Relaxed surfaces of TiHf3TcGe7F32 (Cm)

Miller indices refer to the conventional cell with roughly a = 9.9 Å, b = 14.4 Å, c = 9.4 Å, beta = 76.2°. A slab's termination, or an adsorbate's site, needn't be the most stable one. Unless it was free, the lattice is the bulk crystal's, which may come from another functional.

A (201) slab (96 F, 21 Ge, 9 Hf, 3 Tc and 3 Ti atoms, net moment 15 μB), relaxed in r2SCAN+rVV10 with the first 44 atoms held:
132
Lattice="11.9764 0 0 -3.2631 11.5233 0 0 0 27.8476" pbc="T T F"
Tc 3.506 6.405 12.237
Ge 5.282 0.615 12.826
F 2.036 4.668 12.798
Ge 9.56 6.274 12.826
F 4.777 8.292 12.798
Ge 11.302 0.51 12.915
F -0.775 4.555 12.856
F 5.258 5.08 12.938
F 4.119 11.028 12.856
F 6.357 2.423 13.046
F 8.114 4.746 13.046
F -2.418 10.884 13.016
F 0.754 2.166 13.187
F -1.414 8.436 13.222
F 6.834 10.208 13.187
F 0.211 10.585 13.222
F 1.865 7.645 13.469
F 3.708 1.839 13.639
F 7.954 7.455 13.639
F 9.348 1.987 13.821
Hf 0.646 3.978 14.07
Hf 6.526 4.121 14.088
Hf 5.062 9.818 14.07
Ti -1.145 9.922 14.259
F 5.569 0.411 14.595
F 9.835 6.053 14.595
F 3.58 6.349 14.676
F 11.283 0.524 14.828
F 0.788 5.687 15.047
F 3.456 9.215 15.047
F 2.214 3.228 15.234
F 4.971 3.509 15.24
F 6.691 5.784 15.24
F 6.211 8.514 15.234
F 2.054 0.035 15.266
Ge 2.184 7.404 15.3
F 9.239 9.538 15.266
F 7.736 3.206 15.403
F -0.705 3.275 15.359
F -0.063 9.104 15.407
F 5.37 11.31 15.359
Ge 3.647 1.907 15.519
Ge 7.872 7.495 15.519
Ge 9.44 1.918 15.611
Tc 10.022 1.478 8.025
F -1.41 5.879 7.964
F 2.673 11.278 7.964
F 11.827 0.113 8.077
Ge 4.077 1.58 8.057
F -0.658 3.234 8.084
Ge 8.304 7.17 8.057
F 5.423 11.275 8.084
Ge 2.561 7.119 8.167
F 4.088 5.965 8.251
F -2.384 9.02 8.265
F -0.615 11.359 8.265
F 5.061 3.524 8.451
F 1.357 5.313 8.466
F 6.702 5.693 8.451
F 3.971 8.77 8.466
F 2.522 2.547 8.89
F 8.342 2.748 8.927
F 6.95 8.403 8.89
F 0.62 8.587 9.073
Hf -0.423 4.883 9.288
Hf 3.9 10.6 9.288
Hf -2.145 10.678 9.299
Ti 5.335 5.022 9.522
F 4.471 1.196 9.755
F 8.781 6.896 9.755
F 2.55 7.128 10.056
F 7.386 0.744 10.336
F 10.053 1.454 10.258
F 10.009 4.214 10.336
F 1.189 0.875 10.418
F 8.196 10.141 10.418
F 0.746 3.567 10.468
F 3.777 4.615 10.511
F -0.171 6.407 10.526
F 5.302 6.632 10.511
F 5.485 9.834 10.468
F 2.502 9.942 10.526
F 6.444 4.183 10.624
F -0.988 9.803 10.662
Ge 2.334 2.533 10.824
Ge 8.592 2.559 10.791
Ge 6.912 8.587 10.824
Ge 0.717 8.514 10.866
Tc -2.902 11.25 17.102
Ge 4.705 5.498 17.544
F 1.59 1.662 17.563
F 0.825 4.4 17.588
Ge -1.171 5.692 17.639
F 4.704 9.53 17.588
F 7.548 9.541 17.563
Ge 2.918 11.099 17.639
F 6.227 4.348 17.668
F 7.326 1.892 17.841
F 3.532 3.646 17.791
F 8.889 3.959 17.841
F 6.167 7.131 17.791
F -1.185 9.952 17.789
F -0.147 7.366 18.04
F 1.586 9.658 18.04
F 10.638 1.012 18.189
F 4.682 0.886 18.457
F 9.136 6.777 18.457
F 2.759 6.97 18.593
Hf 1.828 3.236 18.803
Hf 6.098 8.882 18.803
Ti 7.517 3.372 18.877
Hf -0.04 9.086 19.201
F -1.035 5.249 19.372
F 4.662 5.531 19.411
F 3.381 11.089 19.372
F -2.938 11.277 19.508
F 0.314 2.515 19.837
F 5.863 2.862 19.793
F 7.556 5.103 19.793
F 6.379 10.536 19.837
Ge 10.891 0.821 20.038
F 3.126 2.182 20.041
F 2.071 4.774 20.033
F 7.465 7.921 20.041
F 4.684 8.23 20.033
F 8.496 2.632 20.149
F -1.618 8.448 20.176
F 0.144 10.778 20.176
Ge 4.81 1.177 20.298
Ge 8.891 6.575 20.298
Ge 3.103 6.709 20.332
F 1.215 8.137 20.394

A (010) slab (64 F, 14 Ge, 6 Hf, 2 Tc and 2 Ti atoms, net moment 10 μB), relaxed in r2SCAN+rVV10 with the first 30 atoms held:
88
Lattice="9.4336 0 0 2.3443 9.5931 0 0 0 29.5451" pbc="T T F"
F 10.186 9.187 12.427
F 0.922 0.497 12.508
F 9.228 4.296 12.587
F 2.418 5.309 12.617
F 4.202 1.6 13.348
F 6.877 2.557 13.343
F 5.303 6.798 13.373
F 7.825 7.934 13.432
F 4.743 4.18 14.327
F 7.475 5.321 14.474
Hf 5.415 2.386 14.723
F 2.146 3.676 14.697
Ge 9.009 4.1 14.663
Ge 2.73 5.383 14.708
F 10.031 5.681 14.681
Ge 1.558 0.587 14.837
Hf 6.587 7.182 14.822
F 3.318 8.473 14.848
F 8.859 0.885 14.864
Ge 10.182 8.897 14.882
F 6.303 0.524 15.071
F 5.915 8.976 15.218
F 6.653 3.138 16.113
F 4.131 2.001 16.172
F 5.374 6.396 16.197
F 8.049 7.354 16.202
F 1.246 0.513 16.928
F 2.094 5.294 17.037
F 10.4 9.093 16.958
F 9.014 4.39 17.118
F 6.343 7.159 6.472
F 1.976 4.757 7.236
F 7.763 5.055 7.634
Ge 2.808 6.174 7.844
F 4.618 5.369 7.887
Ge 8.65 3.362 7.992
Hf 6.378 6.522 8.273
F 2.829 2.621 8.87
F 7.153 2.841 8.875
F 7.697 7.802 8.996
F 4.931 7.595 9.099
F 9.34 4.211 9.643
F 0.948 0.477 9.774
F 2.412 5.491 9.765
F 6.597 5.552 10.007
F 10.327 8.914 9.982
Ge 3.267 1.774 10.35
F 4.526 3.246 10.778
F 6.033 1.207 10.895
Ti 9.243 0.101 11.11
F 8.595 1.811 11.063
Ge 6.518 2.982 11.115
Hf 10.549 4.835 11.182
F 9.589 6.543 11.167
Tc 8.281 8.517 11.21
F 1.874 2.978 11.263
Ge 4.735 6.832 11.299
F 3.067 7.914 11.321
F 5.954 8.218 11.368
Ge 3.563 2.035 18.246
F 1.895 3.118 18.224
F 4.782 3.422 18.177
Tc 7.109 3.72 18.335
F 3.046 7.774 18.282
Hf 9.377 0.038 18.363
F 8.417 1.746 18.378
Ti 10.415 4.897 18.435
Ge 7.69 7.779 18.43
F 9.768 6.608 18.482
F 7.205 6.004 18.65
F 5.698 8.043 18.767
Ge 4.439 6.57 19.195
F 5.425 0.756 19.538
F 9.155 4.118 19.564
F 1.24 0.694 19.78
F 2.12 5.274 19.771
F 10.512 9.008 19.902
F 3.759 2.799 20.446
F 6.525 3.005 20.549
F 4.001 7.418 20.676
F 8.325 7.638 20.67
Hf 5.205 1.725 21.272
Ge 9.822 8.158 21.553
F 3.446 0.572 21.658
Ge 1.636 1.378 21.701
F 6.591 0.259 21.911
F 3.149 9.554 22.309
F 5.17 2.362 23.073

A (001) slab (64 F, 14 Ge, 6 Hf, 2 Tc and 2 Ti atoms, net moment 10 μB), relaxed in r2SCAN+rVV10 with the first 44 atoms held:
88
Lattice="8.7497 0 0 -3.1768 8.1526 0 0 0 31.6871" pbc="T T F"
F 8.14 1.352 12.2
F -1.695 8.076 12.2
Ge 6.273 2.971 12.264
Ge 0.49 6.924 12.264
F 4.702 6.878 12.301
F 1.884 2.757 12.39
F 4.423 3.943 12.429
F 2.068 5.552 12.429
F 5.285 1.493 12.881
F -0.528 5.466 12.881
Ti 0.057 0.083 13.48
Hf 2.76 4.038 13.59
F 7.242 0.181 14.427
F -2.461 6.813 14.427
F 0.894 1.308 14.457
F 3.541 2.599 14.738
F 1.136 4.243 14.738
F 3.714 5.434 14.674
F 6.19 2.788 14.861
F 0.351 6.78 14.861
Ge 5.184 1.299 15.023
Ge -0.672 5.302 15.023
Ge 4.167 6.096 16.664
F 3.18 4.652 17.06
F 2.962 0.414 17.187
Ge 1.285 1.88 17.19
F -0.69 2.91 17.187
F 0.23 0.337 17.324
F 5.26 2.085 17.264
F 0.033 5.658 17.264
F 5.939 4.812 17.351
F 2.327 7.281 17.351
Hf 6.481 3.168 18.343
Hf 0.599 7.189 18.343
F 1.226 1.794 19.044
F 4.112 6.015 19.102
F 7.05 1.538 19.367
F -1.126 7.127 19.367
F 4.39 0.551 19.648
F -1.081 4.291 19.648
Tc 5.464 7.993 19.645
F 5.052 3.522 19.723
Ge 3.08 4.506 19.665
F 1.448 5.986 19.723
Ge 5.363 7.845 7.742
Ge 2.442 3.572 7.866
F 4.163 2.213 8.044
F 0.55 4.682 8.044
F 4.359 6.376 7.972
F 1.391 2.035 8.238
F 6.529 3.902 8.184
F 1.265 7.5 8.184
F 6.793 0.909 8.261
F -1.62 6.66 8.261
Hf 5.015 0.85 9.193
Hf -1.029 4.981 9.193
F 2.529 3.7 9.693
F 5.371 7.858 9.785
F 3.342 0.877 10.316
F -0.396 3.433 10.316
Tc 1.168 1.708 10.512
F 5.691 2.385 10.514
F 0.156 6.169 10.514
Ge 4.278 6.258 10.546
F 6.271 5.385 10.58
F 2.74 7.798 10.58
Ge 4.922 1.209 21.401
Ge -0.66 5.025 21.401
F 5.789 6.238 21.369
F 3.71 7.659 21.369
F 0.606 0.887 21.528
F 3.123 2.01 21.547
F 0.739 3.64 21.547
F 3.436 5.027 21.459
F 6.908 3.624 22.081
F 0.869 7.752 22.081
Ti 4.381 6.408 22.612
Hf 1.462 2.139 22.842
F 5.053 4.923 23.535
F 2.753 6.496 23.535
F 5.172 7.567 23.669
F 2.399 3.51 23.79
F 2.276 0.658 23.859
F -0.213 2.359 23.859
F 4.996 0.85 24.074
Ge 6.63 3.549 24.053
F -1.022 4.963 24.074
Ge 0.9 7.467 24.053

A (100) slab (96 F, 21 Ge, 9 Hf, 3 Tc and 3 Ti atoms, net moment 15 μB), relaxed in r2SCAN+rVV10 with the first 64 atoms held:
132
Lattice="9.4336 0 0 0 14.4467 0 0 0 30.6132" pbc="T T F"
F 6.67 5.957 12.086
F 6.67 8.49 12.086
F 6.883 1.426 12.18
F 6.883 13.021 12.18
F 2.399 3.166 12.297
F 2.399 11.281 12.297
Ge 6.665 3.502 12.376
Ge 6.665 10.944 12.376
F 9.235 3.536 12.8
F 9.235 10.91 12.8
F 2.3 7.223 12.949
Tc 4.698 7.223 12.916
F 1.975 0 13.167
F 4.308 4.952 13.339
F 4.308 9.495 13.339
F 8.67 7.223 13.411
F 8.866 0 13.52
Ge 4.548 0 13.613
F 4.533 2.183 13.919
F 4.533 12.264 13.919
Hf 3.07 3.563 14.091
Hf 3.07 10.884 14.091
F 1.787 5.011 14.475
F 1.787 9.435 14.475
F 6.245 7.223 14.624
F 6.146 0 14.657
Ge 1.727 7.223 14.732
Ge 1.176 0 14.772
F 1.858 2.187 14.877
F 1.858 12.26 14.877
F 3.553 7.223 15.072
F 3.567 0 15.255
F 6.515 3.703 15.592
F 6.515 10.744 15.592
Ge 8.647 3.676 15.889
Ge 8.647 10.77 15.889
F 8.011 1.347 15.979
F 3.959 3.91 15.952
F 8.335 5.767 15.964
F 8.335 8.68 15.964
F 3.959 10.537 15.952
F 8.011 13.1 15.979
Hf 7.043 7.223 16.418
Ti 6.901 0 16.533
F 5.498 1.266 16.883
F 5.498 13.18 16.883
F 5.711 5.797 16.977
F 5.711 8.649 16.977
F 1.226 4.057 17.093
F 1.226 10.389 17.093
Ge 5.493 3.721 17.172
Ge 5.493 10.726 17.172
F 8.063 3.687 17.597
F 8.063 10.76 17.597
F 1.128 0 17.745
Tc 3.526 0 17.712
F 0.803 7.223 17.964
F 3.136 2.272 18.135
F 3.136 12.175 18.135
F 7.498 0 18.207
F 7.694 7.223 18.317
Ge 3.376 7.223 18.41
F 3.361 5.041 18.716
F 3.361 9.406 18.716
F 3.706 3.916 7.458
F 3.706 10.53 7.458
F 3.385 0 8.163
F 3.113 7.223 8.281
Tc 5.638 0 8.535
F 5.585 2.186 8.604
F 5.585 12.261 8.604
Ge 5.783 7.223 8.714
F 5.695 5.105 9.116
F 5.695 9.342 9.116
Hf 4.298 3.649 9.237
Hf 4.298 10.797 9.237
F 3.006 2.188 9.675
F 3.006 12.259 9.675
F 7.488 0 9.796
F 7.264 7.223 9.843
Ge 2.639 0 9.879
F 3.081 5.036 10.018
Ge 2.588 7.223 9.976
F 3.081 9.411 10.018
F 4.604 7.223 10.361
F 4.411 0 10.463
F 7.723 3.515 10.789
F 7.723 10.931 10.789
F 0.064 1.442 11.137
F 5.177 3.306 11.129
Ge 0.359 3.578 11.097
F 9.161 5.883 11.149
F 9.161 8.564 11.149
Ge 0.359 10.869 11.097
F 5.177 11.141 11.129
F 0.064 13.004 11.137
Hf 8.222 0 11.668
Ti 8.069 7.223 11.76
Hf 1.902 3.658 18.899
Hf 1.902 10.788 18.899
F 0.616 2.22 19.301
F 0.616 12.227 19.301
F 5.007 0 19.38
Ge 0.54 0 19.54
F 4.884 7.223 19.544
F 0.68 5.035 19.656
Ge 0.224 7.223 19.67
F 0.68 9.411 19.656
F 2.344 0 19.877
F 2.306 7.223 19.959
F 5.264 3.648 20.453
F 5.264 10.799 20.453
F 7.097 1.489 20.72
F 7.097 12.958 20.72
F 2.706 3.332 20.78
Ge 7.215 3.945 20.781
Ge 7.215 10.502 20.781
F 2.706 11.115 20.78
F 6.705 5.895 20.941
F 6.705 8.552 20.941
Hf 5.921 0 21.187
Ti 5.386 7.223 21.542
F 4.45 1.475 21.621
F 4.45 12.971 21.621
F 4.196 5.872 21.733
F 4.196 8.575 21.733
Ge 4.223 3.343 22.057
Ge 4.223 11.104 22.057
F 6.709 3.684 22.481
F 6.709 10.763 22.481
F 6.282 0 23.06
F 6.018 7.223 23.173
